Relaxed crystal structures

CaGa2O4 (Fd-3m), relaxed in r2SCAN:
{"group": "Fd-3m", "origin": 2, "cell": {"a": 8.688}, "sites": [["Ca", "8a", 0.125, 0.125, 0.125], ["Ga", "16d", 0.5, 0.5, 0.5], ["O", "32e", 0.2685, 0.2685, 0.2685]]}

CaSb2O6 (P-31m), relaxed in PBE0:
{"group": "P-31m", "cell": {"a": 5.243, "c": 5.062}, "sites": [["Ca", "1a", 0, 0, 0], ["Sb", "2d", "1/3", "2/3", 0.5], ["O", "6k", 0.3687, 0, 0.2859]]}

CaSb2O6 (P63/mcm), relaxed in r2SCAN:
{"group": "P6_3/mcm", "cell": {"a": 5.232, "c": 10.338}, "sites": [["Ca", "2a", 0, 0, 0.25], ["Sb", "4d", "1/3", "2/3", 0], ["O", "12k", 0.3671, 0, 0.1059]]}

CaZrTeO6 (P312), relaxed in r2SCAN:
{"group": "P312", "cell": {"a": 5.371, "c": 4.936}, "sites": [["Ca", "1a", 0, 0, 0], ["Zr", "1d", "1/3", "2/3", 0.5], ["Te", "1f", "2/3", "1/3", 0.5], ["O", "6l", 0.3791, 0.024, 0.2827]]}

CaSiTeO6 (P6322), relaxed in r2SCAN:
{"group": "P6_322", "cell": {"a": 4.91, "c": 10.267}, "sites": [["Ca", "2a", 0, 0, 0], ["Te", "2c", "1/3", "2/3", 0.25], ["Si", "2d", "1/3", "2/3", 0.75], ["O", "12i", 0.3841, 0.0192, 0.1494]]}
